Relaxed structures from a DFT study of Ti at the coincidence interface of Ir(111) with β-Si3N4(0001)

They can include metastable forms and reference structures, such as a clean host or a free molecule. Learned potentials proposed many of the starting structures, and made any amorphous part.

A periodic cell (Ir124N96Si72Ti), relaxed in r2SCAN with the first 67 atoms held:
293
Lattice="13.5935 0 0 -6.7967 11.7723 0 -0.6622 -0.2067 22.9038" pbc="T T T"
Ir -0.175 1.789 1.442
Ir 5.171 1.795 1.435
Ir 10.735 1.868 1.389
Ir 0.954 4.197 1.37
Ir -2.969 6.338 1.383
Ir -3.002 11.196 1.44
Ir -0.253 11.193 1.434
Ir 9.219 4.051 1.47
Ir 7.773 6.46 1.53
Ir -0.32 6.565 1.455
Ir 2.485 6.605 1.521
Ir 5.256 11.116 1.526
Ir -1.621 4.132 1.635
Ir 3.691 4.161 1.587
Ir 6.486 4.155 1.584
Ir -4.312 8.729 1.578
Ir 1.13 8.877 1.57
Ir 3.842 8.855 1.643
Ir -5.702 11.151 1.582
Ir 2.544 11.29 1.57
Ir 2.469 1.737 1.694
Ir 7.839 1.787 1.68
Ir 5.148 6.513 1.658
Ir 6.515 8.815 1.656
Ir -1.596 8.893 1.679
Si 2.797 -0.15 20.997
N 4.523 0.003 20.964
N 11.264 1.145 21
N 2.027 1.412 20.97
N 6.979 1.462 20.963
Si 5.244 1.575 20.997
N 0.154 5.288 21.009
N 8.917 5.367 21.014
N -2.249 8.92 20.965
N 1.953 9.21 21.017
N 6.962 9.413 21.047
Si -1.275 10.36 20.984
Si -1.239 2.528 21.108
Si 9.57 3.732 21.108
N 4.636 4.958 21.062
Si -1.589 5.54 21.111
Si 5.614 6.447 21.135
Si 2.742 7.613 21.112
Si 5.185 9.518 21.121
N -2.284 3.933 21.216
N 4.514 7.858 21.194
N 8.872 -0.081 22.366
Si 10.645 0.282 22.378
Si 7.887 1.444 22.43
Si 1.595 2.211 22.436
N 4.719 2.359 22.413
N 2.426 3.825 22.381
Si 4.23 4.003 22.446
Si 1.222 5.179 22.379
Si 8.481 6.345 22.387
N 6.786 6.453 22.375
N 2.162 6.594 22.355
N -4.546 8.063 22.375
Si -2.733 8.147 22.429
Si -5.604 9.538 22.435
Si 1.342 10.043 22.408
N -0.333 10.408 22.403
N 4.593 10.528 22.363
N -4.419 10.777 22.409
N -0.151 2.511 22.5
N 9.013 2.805 22.5
N -2.12 6.487 22.5
Ir 11.977 1.025 3.638
Ir 1.07 5.692 3.632
Ir 9.273 5.686 3.649
Ir 3.861 0.971 3.743
Ir 6.495 0.969 3.745
Ir 5.145 3.343 3.749
Ir 1.104 10.443 3.734
Ir -1.625 10.463 3.741
Ir 1.068 0.99 3.794
Ir 9.273 1.033 3.81
Ir 2.426 3.343 3.83
Ir -0.266 3.351 3.807
Ir 7.899 3.366 3.791
Ir 10.615 3.362 3.805
Ir -1.616 5.698 3.789
Ir 3.77 5.708 3.784
Ir 6.526 5.683 3.791
Ir -2.97 8.029 3.81
Ir -0.253 8.047 3.783
Ir 7.902 8.024 3.767
Ir 2.431 8.071 3.774
Ir 5.165 8.059 3.823
Ir -4.33 10.388 3.756
Ir 3.829 10.444 3.778
Ir 6.542 10.421 3.799
Ir 7.9 0.219 5.941
Ir -0.283 0.201 6.011
Ir 2.432 0.212 5.972
Ir 5.162 0.211 5.994
Ir 10.626 0.202 5.989
Ir -1.635 2.538 5.975
Ir 1.077 2.549 6.006
Ir 3.805 2.554 5.98
Ir 6.54 2.563 5.972
Ir 9.261 2.585 6.01
Ir -2.99 4.935 5.994
Ir -0.248 4.91 5.976
Ir 2.443 4.931 5.976
Ir 5.148 4.9 5.973
Ir 7.883 4.935 5.99
Ir -4.365 7.266 5.955
Ir -1.607 7.258 5.976
Ir 1.112 7.272 5.998
Ir 3.788 7.277 6.016
Ir 6.522 7.265 6.016
Ir -5.704 9.626 5.971
Ir -2.997 9.622 5.957
Ir -0.268 9.623 5.966
Ir 2.454 9.639 5.965
Ir 5.179 9.628 6.022
Ir -2.988 11.169 8.135
Ir -0.196 11.239 8.148
Ir -0.28 1.75 8.244
Ir 2.468 1.75 8.226
Ir 5.184 1.78 8.178
Ir 7.906 1.79 8.186
Ir 10.639 1.789 8.221
Ir -1.605 4.144 8.167
Ir 1.089 4.141 8.215
Ir 3.791 4.138 8.185
Ir 6.53 4.13 8.186
Ir 9.258 4.154 8.226
Ir -3.05 6.536 8.193
Ir -0.251 6.512 8.19
Ir 5.142 6.463 8.183
Ir -4.365 8.826 8.229
Ir -1.617 8.806 8.152
Ir 1.077 8.844 8.16
Ir 3.783 8.834 8.198
Ir 6.513 8.842 8.219
Ir -5.717 11.212 8.218
Ir 2.467 11.194 8.159
Ir 7.891 6.515 8.259
Ir 5.162 11.161 8.323
Ir 2.399 6.494 8.362
Ir -1.715 5.821 10.245
Ir -1.495 10.413 10.167
Ir 9.283 0.994 10.332
Ir 2.467 3.304 10.339
Ir 5.079 7.99 10.328
Ir 3.913 0.908 10.403
Ir 6.704 0.971 10.441
Ir -0.244 3.257 10.408
Ir 5.205 3.286 10.412
Ir 7.931 3.352 10.417
Ir 10.671 3.391 10.432
Ir 6.52 5.674 10.386
Ir -4.339 10.444 10.351
Ir 1.125 10.368 10.364
Ir 11.894 0.924 10.478
Ir 1.157 1.045 10.489
Ir 0.951 5.623 10.512
Ir 3.789 5.555 10.486
Ir 9.2 5.8 10.5
Ir 7.803 8.098 10.504
Ir -2.961 8.177 10.452
Ir 6.572 10.416 10.5
Ir 3.768 10.333 10.645
Ir 2.214 7.976 10.684
Ti -0.457 7.894 11.056
N 2.145 9.645 11.973
Si 5.172 1.839 12.411
Si 9.366 3.753 12.447
N -2.037 8.723 12.429
N 7.016 9.303 12.357
Si 5.247 9.528 12.431
Si -1.385 10.411 12.424
Si -4.202 11.56 12.443
N 4.331 0.187 12.503
N 11.599 1.077 12.507
N 1.7 1.246 12.498
N 6.805 1.336 12.511
Si -1.166 2.565 12.489
N -2.395 3.847 12.516
N 8.995 5.412 12.519
Si -1.601 5.497 12.499
N 0.138 5.678 12.507
Si 5.797 6.317 12.469
Si 3.236 6.916 12.502
N 4.785 7.829 12.461
N 4.264 5.414 12.649
N 9.085 0.057 13.681
N 2.18 3.947 13.737
Si 1.569 10.231 13.651
Si 10.871 0.215 13.78
Si 7.955 1.422 13.776
Si 1.466 2.317 13.81
N -4.518 7.884 13.781
Si -2.76 7.99 13.828
Si -5.564 9.29 13.799
N -0.223 10.345 13.754
N -0.235 2.642 13.946
N 4.694 2.641 13.877
N 8.945 2.876 13.878
Si 3.904 4.203 13.878
Si 1.152 5.398 13.86
N 6.657 6.347 13.947
Si 8.413 6.263 13.865
N -2.126 6.365 13.92
N 2.265 6.766 13.918
N 4.763 10.358 13.875
N -4.542 10.684 13.898
N 2.02 9.325 15.148
N 4.528 0.023 15.212
Si -1.217 10.342 15.236
N 11.333 1.05 15.271
N 2.008 1.458 15.265
N 6.995 1.451 15.264
Si 5.234 1.669 15.261
Si -1.257 2.509 15.33
Si 9.519 3.744 15.302
N -2.312 3.921 15.308
N 4.495 5.008 15.328
N 0.184 5.409 15.318
N 8.842 5.375 15.321
Si -1.588 5.536 15.341
Si 5.572 6.415 15.328
Si 2.754 7.704 15.276
N 4.528 7.859 15.252
N -2.242 8.885 15.259
N 7.018 9.289 15.258
Si 5.259 9.478 15.292
Si -4.045 11.61 15.28
Si 1.541 10.167 16.642
N 9.051 0.013 16.668
Si 10.818 0.194 16.7
Si 7.998 1.446 16.693
Si 1.523 2.325 16.708
N 4.753 2.517 16.716
N 9.024 2.892 16.745
N 2.245 3.953 16.715
Si 4.012 4.133 16.748
Si 1.204 5.398 16.729
Si 8.33 6.238 16.739
N 2.226 6.857 16.723
N -4.543 7.863 16.714
Si -2.777 8.046 16.707
Si -5.588 9.296 16.708
N -0.227 10.323 16.672
N 4.758 10.345 16.727
N -4.559 10.748 16.712
N -0.247 2.49 16.758
N -2.057 6.423 16.765
N 6.558 6.408 16.765
N 4.52 0.01 18.113
N 11.325 1.046 18.147
N 2.01 1.452 18.143
N 7.012 1.459 18.137
Si 5.239 1.634 18.142
N -2.262 8.896 18.138
N 2.019 9.299 18.11
Si -1.228 10.347 18.119
Si -4.046 11.6 18.145
Si -1.241 2.496 18.196
Si 9.544 3.749 18.189
N -2.283 3.933 18.218
N 4.531 4.983 18.189
N 0.209 5.4 18.167
N 8.806 5.364 18.174
Si -1.561 5.556 18.202
Si 5.563 6.432 18.206
Si 2.751 7.68 18.174
N 4.516 7.862 18.195
N 7.004 9.318 18.156
Si 5.233 9.484 18.181
N 9.052 0.003 19.612
Si 10.818 0.196 19.584
Si 8.013 1.449 19.571
Si 1.522 2.32 19.582
N -0.251 2.483 19.638
N 4.748 2.498 19.58
N 9.04 2.899 19.633
N 2.255 3.945 19.641
Si 4.038 4.12 19.624
Si 1.203 5.38 19.598
Si 8.322 6.232 19.605
N -2.045 6.419 19.641
N 6.562 6.433 19.635
N 2.25 6.81 19.606
N -4.557 7.862 19.632
Si -2.783 8.037 19.575
Si -5.605 9.315 19.604
Si 1.525 10.145 19.568
N -0.235 10.332 19.555
N 4.731 10.347 19.613
N -4.553 10.74 19.576

A slab (Ir124N96Si72Ti), relaxed in r2SCAN with the first 67 atoms held:
293
Lattice="13.5935 0 0 -6.7967 11.7723 0 0 0 34.08" pbc="T T F"
N 4.512 0.007 15.265
N 11.263 1.143 15.309
N 2.021 1.412 15.267
N 6.974 1.462 15.267
Si 5.238 1.579 15.294
N 4.63 4.959 15.343
N 0.153 5.286 15.309
N 8.916 5.365 15.309
N -2.256 8.92 15.267
N 1.944 9.202 15.343
N 6.962 9.406 15.343
Si -1.286 10.365 15.294
Si -4.009 11.622 15.294
Si -1.24 2.526 15.41
Si 9.57 3.73 15.41
Si -1.59 5.539 15.41
Si 5.612 6.444 15.424
Si 2.74 7.608 15.424
Si 5.184 9.514 15.424
N 11.308 3.931 15.517
N 4.512 7.856 15.495
Si 10.638 0.276 16.682
Si 7.883 1.437 16.733
Si 1.588 2.211 16.733
N 4.718 2.366 16.71
N 2.419 3.825 16.675
Si 4.221 4.007 16.731
Si 1.216 5.178 16.682
Si 8.479 6.34 16.682
N 6.784 6.451 16.665
N 2.16 6.59 16.665
N -4.545 8.058 16.675
Si -2.731 8.146 16.733
Si 7.99 9.528 16.731
Si 1.325 10.032 16.731
N -0.345 10.422 16.71
N 4.593 10.525 16.665
N -4.431 10.778 16.71
N 2.068 11.683 16.675
N -0.155 2.509 16.801
N 9.012 2.798 16.801
N -2.118 6.487 16.801
Ir 4.514 1.592 18.641
Ir 10.074 1.666 18.585
Ir 0.295 3.995 18.585
Ir 9.963 6.134 18.585
Ir -3.658 10.989 18.641
Ir -0.913 10.986 18.641
Ir -0.835 1.588 18.661
Ir 8.554 3.848 18.661
Ir 7.115 6.255 18.73
Ir -0.98 6.359 18.661
Ir 1.825 6.401 18.73
Ir 4.596 10.91 18.73
Ir 11.308 3.931 18.84
Ir 3.032 3.961 18.783
Ir 5.827 3.951 18.783
Ir 8.624 8.521 18.783
Ir 0.473 8.669 18.783
Ir 7.236 10.947 18.783
Ir 1.879 11.084 18.783
Ir 1.815 1.53 18.889
Ir 7.179 1.582 18.889
Ir 4.49 6.31 18.857
Ir 3.184 8.647 18.857
Ir 5.862 8.61 18.857
Ir -2.255 8.682 18.889
N 4.512 0.007 6.502
N 11.309 3.931 6.52
N 4.512 7.855 6.52
N 11.291 1.085 6.722
N 2.057 1.45 6.714
N 6.989 1.411 6.714
N 4.492 5.014 6.718
N 0.189 5.34 6.722
N 8.852 5.369 6.722
N -2.307 8.932 6.714
N 2.061 9.293 6.718
N 6.983 9.259 6.718
Si 2.811 0.053 6.942
Si 5.403 1.457 6.942
Si -1.474 10.283 6.942
Si 12.12 2.436 6.958
Si 9.608 3.976 6.958
Si -1.395 5.381 6.958
Si 5.325 6.362 6.957
Si 2.812 7.899 6.957
Si 5.399 9.306 6.957
N 9.045 0.006 8.085
Si 10.8 0.193 8.063
Si 8.006 1.432 8.056
Si 1.53 2.321 8.056
N 4.71 2.465 8.14
N 2.246 3.933 8.085
Si 4.002 4.121 8.058
Si 1.207 5.36 8.063
Si 8.326 6.241 8.063
N 9.041 7.854 8.084
Si -2.798 8.041 8.055
Si 8.001 9.281 8.058
Si 1.533 10.165 8.058
N -0.255 10.379 8.139
N -4.513 10.722 8.14
N -0.256 2.537 8.157
N 9.087 2.872 8.157
N -2.091 6.385 8.157
N 6.541 6.458 8.158
N 2.288 6.797 8.158
N 4.707 10.311 8.158
N 4.512 0.007 9.529
N 11.335 1.014 9.582
N 1.974 1.447 9.571
N 7.029 1.485 9.571
Si 5.262 1.638 9.603
Si -1.248 2.468 9.625
Si 9.524 3.765 9.625
N 11.309 3.931 9.56
N 4.534 4.943 9.579
N 0.229 5.412 9.582
N 8.769 5.367 9.582
Si -1.536 5.56 9.625
Si 5.549 6.394 9.625
Si 2.728 7.689 9.624
N 4.512 7.855 9.558
N -2.263 8.861 9.571
N 1.979 9.292 9.579
N 7.023 9.331 9.579
Si 5.26 9.484 9.625
Si -1.248 10.314 9.603
Si -4.072 11.614 9.603
N 9.046 0.005 11.027
Si 10.808 0.187 11.016
Si 8.009 1.441 11.006
Si 1.522 2.318 11.006
N -0.251 2.49 11.048
N 4.749 2.501 11.02
N 9.043 2.89 11.048
N 2.247 3.935 11.026
Si 4.01 4.12 11.016
Si 1.208 5.37 11.016
Si 8.316 6.237 11.016
N -2.054 6.414 11.048
N 6.546 6.411 11.047
N 2.244 6.816 11.047
N 9.04 7.854 11.026
Si -2.792 8.035 11.005
Si 7.998 9.288 11.016
Si 1.528 10.158 11.016
N -0.244 10.328 11.02
N 4.746 10.339 11.047
N -4.563 10.738 11.02
N 4.512 0.007 12.428
N 2 1.443 12.445
N 7.012 1.465 12.445
N -2.272 8.886 12.445
N 11.325 1.043 12.459
Si 5.239 1.629 12.451
Si -1.246 2.492 12.494
Si 9.543 3.751 12.494
N 11.309 3.931 12.508
N 4.529 4.974 12.465
N 0.208 5.39 12.459
N 8.799 5.361 12.459
Si -1.558 5.55 12.494
Si 5.557 6.423 12.495
Si 2.749 7.667 12.495
N 4.512 7.855 12.501
N 2.008 9.281 12.465
N 6.999 9.311 12.465
Si 5.23 9.476 12.495
Si -1.243 10.34 12.451
Si -4.052 11.598 12.451
Si 10.815 0.194 13.895
Si 8.011 1.446 13.879
Si 1.517 2.318 13.879
N -0.255 2.485 13.935
N 4.743 2.499 13.879
N 9.041 2.897 13.935
N 2.251 3.941 13.936
Si 4.031 4.121 13.905
Si 1.199 5.372 13.895
Si 8.319 6.228 13.895
N -2.047 6.413 13.935
N 6.559 6.425 13.922
N 2.25 6.797 13.922
N 9.033 7.855 13.936
Si -2.789 8.03 13.879
Si 7.987 9.306 13.905
Si 1.518 10.139 13.905
N -0.243 10.334 13.878
N 4.727 10.344 13.922
N -4.558 10.734 13.879
N 2.252 11.771 13.936
Ir 11.319 0.819 20.841
Ir 0.406 5.49 20.85
Ir 8.613 5.477 20.842
Ir 3.197 0.764 20.949
Ir 5.827 0.76 20.949
Ir -2.287 10.256 20.949
Ir 0.422 0.787 20.994
Ir 8.602 0.817 21.021
Ir -0.929 3.141 21.006
Ir 1.763 3.128 21.011
Ir 4.485 3.138 20.957
Ir 9.948 3.147 21.004
Ir 7.238 3.155 20.995
Ir -2.276 5.497 21.005
Ir 3.107 5.495 20.974
Ir 5.864 5.467 20.985
Ir -3.624 7.824 21.018
Ir -0.927 7.849 20.991
Ir 7.253 7.818 20.971
Ir 1.773 7.865 20.989
Ir 4.521 7.856 21.008
Ir -4.985 10.185 20.957
Ir 0.446 10.228 20.957
Ir 3.17 10.239 20.973
Ir 5.901 10.218 20.986
Ir 1.791 0.003 23.194
Ir 4.511 0.003 23.211
Ir 7.232 0.005 23.177
Ir 0.423 2.354 23.208
Ir 3.15 2.355 23.185
Ir 5.87 2.363 23.196
Ir 8.592 2.371 23.204
Ir 11.305 2.353 23.186
Ir -0.908 4.715 23.19
Ir 1.794 4.726 23.198
Ir 4.492 4.712 23.192
Ir 7.22 4.725 23.195
Ir 9.95 4.721 23.184
Ir -2.27 7.058 23.209
Ir 0.452 7.065 23.209
Ir 3.143 7.073 23.201
Ir 5.869 7.052 23.198
Ir 8.583 7.063 23.184
Ir -3.634 9.416 23.176
Ir -0.918 9.418 23.201
Ir 1.796 9.423 23.194
Ir 4.524 9.424 23.199
Ir 7.24 9.412 23.185
Ir 3.159 11.767 23.188
Ir 5.869 11.761 23.191
Ir 4.518 1.549 25.386
Ir 12.655 1.549 25.397
Ir 1.792 1.57 25.411
Ir 7.231 1.579 25.413
Ir 9.951 1.581 25.392
Ir 0.435 3.94 25.396
Ir 3.137 3.936 25.397
Ir 5.869 3.934 25.396
Ir 8.59 3.93 25.402
Ir 11.312 3.932 25.4
Ir -0.91 6.282 25.411
Ir 4.5 6.284 25.407
Ir 7.264 6.28 25.398
Ir 9.926 6.279 25.387
Ir -2.279 8.637 25.411
Ir 0.438 8.621 25.404
Ir 3.153 8.624 25.404
Ir 5.875 8.633 25.401
Ir 8.598 8.633 25.393
Ir -3.643 10.984 25.386
Ir -0.938 11.018 25.386
Ir 1.797 10.996 25.392
Ir 4.529 11.017 25.398
Ir 7.236 10.987 25.396
Ti 1.791 6.283 25.48
Ir 4.522 3.136 27.549
Ir 0.433 10.215 27.549
Ir 0.438 0.788 27.578
Ir 3.156 0.79 27.572
Ir 5.873 0.788 27.582
Ir 8.591 0.785 27.573
Ir 11.302 0.788 27.579
Ir -0.936 3.137 27.565
Ir 7.222 3.146 27.577
Ir 9.962 3.148 27.575
Ir 1.789 3.151 27.572
Ir -2.297 5.488 27.568
Ir 0.459 5.507 27.581
Ir 3.132 5.506 27.574
Ir 5.887 5.492 27.566
Ir 8.592 5.496 27.582
Ir -3.632 7.849 27.57
Ir -0.915 7.849 27.581
Ir 1.791 7.829 27.576
Ir 4.503 7.845 27.579
Ir 7.229 7.847 27.566
Ir -5.005 10.207 27.559
Ir -2.281 10.205 27.574
Ir 3.162 10.22 27.557
Ir 5.875 10.206 27.571

A slab (Ir124N96Si72Ti), relaxed in r2SCAN with the first 67 atoms held:
293
Lattice="13.5935 0 0 -6.7967 11.7723 0 0 0 34.08" pbc="T T F"
N 4.512 0.007 15.265
N 11.263 1.143 15.309
N 2.021 1.412 15.267
N 6.974 1.462 15.267
Si 5.238 1.579 15.294
N 4.63 4.959 15.343
N 0.153 5.286 15.309
N 8.916 5.365 15.309
N -2.256 8.92 15.267
N 1.944 9.202 15.343
N 6.962 9.406 15.343
Si -1.286 10.365 15.294
Si -4.009 11.622 15.294
Si -1.24 2.526 15.41
Si 9.57 3.73 15.41
Si -1.59 5.539 15.41
Si 5.612 6.444 15.424
Si 2.74 7.608 15.424
Si 5.184 9.514 15.424
N 11.308 3.931 15.517
N 4.512 7.856 15.495
Si 10.638 0.276 16.682
Si 7.883 1.437 16.733
Si 1.588 2.211 16.733
N 4.718 2.366 16.71
N 2.419 3.825 16.675
Si 4.221 4.007 16.731
Si 1.216 5.178 16.682
Si 8.479 6.34 16.682
N 6.784 6.451 16.665
N 2.16 6.59 16.665
N -4.545 8.058 16.675
Si -2.731 8.146 16.733
Si 7.99 9.528 16.731
Si 1.325 10.032 16.731
N -0.345 10.422 16.71
N 4.593 10.525 16.665
N -4.431 10.778 16.71
N 2.068 11.683 16.675
N -0.155 2.509 16.801
N 9.012 2.798 16.801
N -2.118 6.487 16.801
Ir 4.514 1.592 18.641
Ir 10.074 1.666 18.585
Ir 0.295 3.995 18.585
Ir 9.963 6.134 18.585
Ir -3.658 10.989 18.641
Ir -0.913 10.986 18.641
Ir -0.835 1.588 18.661
Ir 8.554 3.848 18.661
Ir 7.115 6.255 18.73
Ir -0.98 6.359 18.661
Ir 1.825 6.401 18.73
Ir 4.596 10.91 18.73
Ir 11.308 3.931 18.84
Ir 3.032 3.961 18.783
Ir 5.827 3.951 18.783
Ir 8.624 8.521 18.783
Ir 0.473 8.669 18.783
Ir 7.236 10.947 18.783
Ir 1.879 11.084 18.783
Ir 1.815 1.53 18.889
Ir 7.179 1.582 18.889
Ir 4.49 6.31 18.857
Ir 3.184 8.647 18.857
Ir 5.862 8.61 18.857
Ir -2.255 8.682 18.889
N 4.512 0.007 6.501
N 11.309 3.932 6.519
N 4.512 7.856 6.519
N 11.292 1.085 6.722
N 2.058 1.45 6.714
N 6.989 1.411 6.714
N 4.492 5.014 6.718
N 0.189 5.34 6.722
N 8.852 5.369 6.722
N -2.307 8.933 6.714
N 2.061 9.293 6.718
N 6.983 9.259 6.718
Si 2.811 0.054 6.942
Si 5.403 1.457 6.942
Si -1.474 10.283 6.942
Si 12.12 2.436 6.958
Si 9.608 3.977 6.958
Si -1.395 5.381 6.957
Si 5.325 6.362 6.957
Si 2.812 7.899 6.957
Si 5.399 9.306 6.957
N 9.045 0.006 8.085
Si 10.8 0.193 8.063
Si 8.006 1.433 8.056
Si 1.53 2.321 8.056
N 4.71 2.466 8.139
N 2.246 3.934 8.085
Si 4.002 4.121 8.058
Si 1.207 5.36 8.063
Si 8.326 6.241 8.062
N 9.041 7.854 8.084
Si -2.798 8.041 8.055
Si 8.002 9.281 8.058
Si 1.533 10.165 8.058
N -0.255 10.379 8.139
N -4.512 10.722 8.139
N -0.256 2.537 8.157
N 9.087 2.872 8.157
N -2.091 6.385 8.156
N 6.54 6.459 8.157
N 2.288 6.797 8.157
N 4.707 10.311 8.157
N 4.512 0.007 9.529
N 11.335 1.014 9.581
N 1.973 1.447 9.571
N 7.029 1.486 9.571
Si 5.262 1.638 9.603
Si -1.248 2.469 9.625
Si 9.523 3.765 9.625
N 11.309 3.932 9.559
N 4.535 4.943 9.579
N 0.229 5.413 9.581
N 8.769 5.367 9.581
Si -1.536 5.561 9.625
Si 5.549 6.394 9.624
Si 2.728 7.689 9.624
N 4.512 7.856 9.558
N -2.263 8.861 9.571
N 1.978 9.292 9.579
N 7.023 9.332 9.579
Si 5.26 9.484 9.624
Si -1.247 10.314 9.603
Si -4.072 11.614 9.603
N 9.046 0.005 11.026
Si 10.808 0.187 11.015
Si 8.009 1.441 11.005
Si 1.522 2.319 11.005
N -0.25 2.49 11.048
N 4.749 2.501 11.02
N 9.043 2.89 11.048
N 2.247 3.935 11.026
Si 4.01 4.12 11.015
Si 1.208 5.37 11.015
Si 8.316 6.237 11.015
N -2.054 6.414 11.048
N 6.546 6.411 11.047
N 2.244 6.816 11.047
N 9.04 7.854 11.026
Si -2.792 8.035 11.005
Si 7.998 9.288 11.015
Si 1.528 10.158 11.016
N -0.244 10.328 11.02
N 4.746 10.34 11.047
N -4.562 10.738 11.02
N 4.512 0.007 12.428
N 2 1.443 12.445
N 7.012 1.465 12.445
N -2.273 8.886 12.444
N 11.325 1.044 12.458
Si 5.239 1.629 12.451
Si -1.246 2.493 12.494
Si 9.543 3.751 12.494
N 11.309 3.931 12.507
N 4.529 4.974 12.465
N 0.208 5.39 12.458
N 8.799 5.361 12.458
Si -1.558 5.55 12.494
Si 5.557 6.423 12.495
Si 2.749 7.667 12.495
N 4.512 7.856 12.501
N 2.008 9.281 12.465
N 6.999 9.311 12.465
Si 5.23 9.477 12.495
Si -1.243 10.34 12.451
Si -4.052 11.598 12.451
Si 10.815 0.194 13.895
Si 8.011 1.446 13.879
Si 1.517 2.318 13.879
N -0.255 2.484 13.935
N 4.743 2.499 13.878
N 9.041 2.897 13.935
N 2.251 3.941 13.936
Si 4.031 4.121 13.905
Si 1.199 5.372 13.895
Si 8.319 6.228 13.895
N -2.047 6.413 13.935
N 6.559 6.425 13.922
N 2.25 6.797 13.922
N 9.033 7.855 13.936
Si -2.789 8.03 13.879
Si 7.987 9.306 13.905
Si 1.518 10.139 13.905
N -0.243 10.334 13.878
N 4.727 10.344 13.922
N -4.558 10.734 13.878
N 2.252 11.771 13.936
Ir 11.318 0.818 20.842
Ir 0.404 5.487 20.842
Ir 8.612 5.474 20.843
Ir 3.199 0.761 20.949
Ir 0.425 0.785 21.004
Ir 5.832 0.759 20.951
Ir 8.603 0.814 21.019
Ir -0.925 3.135 21.002
Ir 1.76 3.137 21.02
Ir 4.485 3.136 20.957
Ir 9.95 3.147 21.004
Ir 7.237 3.153 20.995
Ir -2.275 5.497 21.001
Ir 3.111 5.496 20.968
Ir 5.868 5.467 20.984
Ir -3.619 7.822 21.017
Ir -0.916 7.84 20.998
Ir 7.252 7.816 20.97
Ir 1.772 7.871 20.983
Ir 4.511 7.851 21.017
Ir -4.982 10.188 20.953
Ir 0.444 10.229 20.956
Ir 3.174 10.244 20.97
Ir 5.9 10.221 20.985
Ir -2.286 10.257 20.951
Ir 4.508 0.003 23.218
Ir 7.232 0.007 23.177
Ir 0.425 2.344 23.214
Ir 3.165 2.359 23.155
Ir 5.875 2.361 23.193
Ir 8.591 2.371 23.201
Ir 11.295 2.355 23.162
Ir -0.914 4.702 23.187
Ir 1.796 4.715 23.192
Ir 4.504 4.709 23.183
Ir 7.225 4.723 23.195
Ir 9.949 4.721 23.182
Ir -2.271 7.058 23.204
Ir 0.452 7.066 23.196
Ir 3.146 7.074 23.194
Ir 5.871 7.051 23.191
Ir 8.587 7.058 23.186
Ir -3.64 9.421 23.18
Ir -0.919 9.419 23.197
Ir 1.798 9.435 23.186
Ir 4.533 9.427 23.195
Ir 7.246 9.397 23.16
Ir -5.007 11.771 23.206
Ir 3.166 11.771 23.19
Ir 5.872 11.763 23.207
Ir 4.507 1.577 25.379
Ir 7.231 1.579 25.402
Ir 9.957 1.583 25.38
Ir 0.432 3.915 25.406
Ir 3.15 3.919 25.383
Ir 5.871 3.926 25.401
Ir 8.596 3.929 25.403
Ir 11.307 3.921 25.39
Ir -0.918 6.275 25.401
Ir 1.792 6.276 25.403
Ir 4.517 6.279 25.396
Ir 7.238 6.282 25.404
Ir 9.954 6.274 25.387
Ir -2.278 8.638 25.41
Ir 0.439 8.633 25.403
Ir 3.161 8.639 25.398
Ir 5.886 8.635 25.39
Ir 8.593 8.626 25.383
Ir -3.644 10.993 25.403
Ir -0.923 10.999 25.388
Ir 1.802 11.001 25.392
Ir 4.525 11.004 25.416
Ir 1.775 1.557 25.466
Ir 12.687 1.561 25.458
Ir 7.233 11.013 25.455
Ir 3.186 0.765 27.577
Ir 5.902 0.785 27.579
Ir 8.565 0.793 27.575
Ir 11.283 0.768 27.576
Ir 4.504 3.135 27.555
Ir 7.232 3.143 27.573
Ir 9.971 3.136 27.572
Ir -0.926 3.175 27.574
Ir 1.792 3.166 27.573
Ir -2.297 5.506 27.577
Ir 0.442 5.489 27.581
Ir 3.169 5.515 27.57
Ir 5.878 5.489 27.57
Ir 8.591 5.497 27.57
Ir -3.622 7.827 27.574
Ir 4.505 7.83 27.578
Ir -0.914 7.858 27.574
Ir 1.787 7.855 27.571
Ir 7.235 7.862 27.563
Ir -4.969 10.19 27.561
Ir -2.286 10.21 27.582
Ir 0.441 10.196 27.556
Ir 3.165 10.207 27.573
Ir 5.849 10.195 27.575
Ti 0.442 0.783 27.654
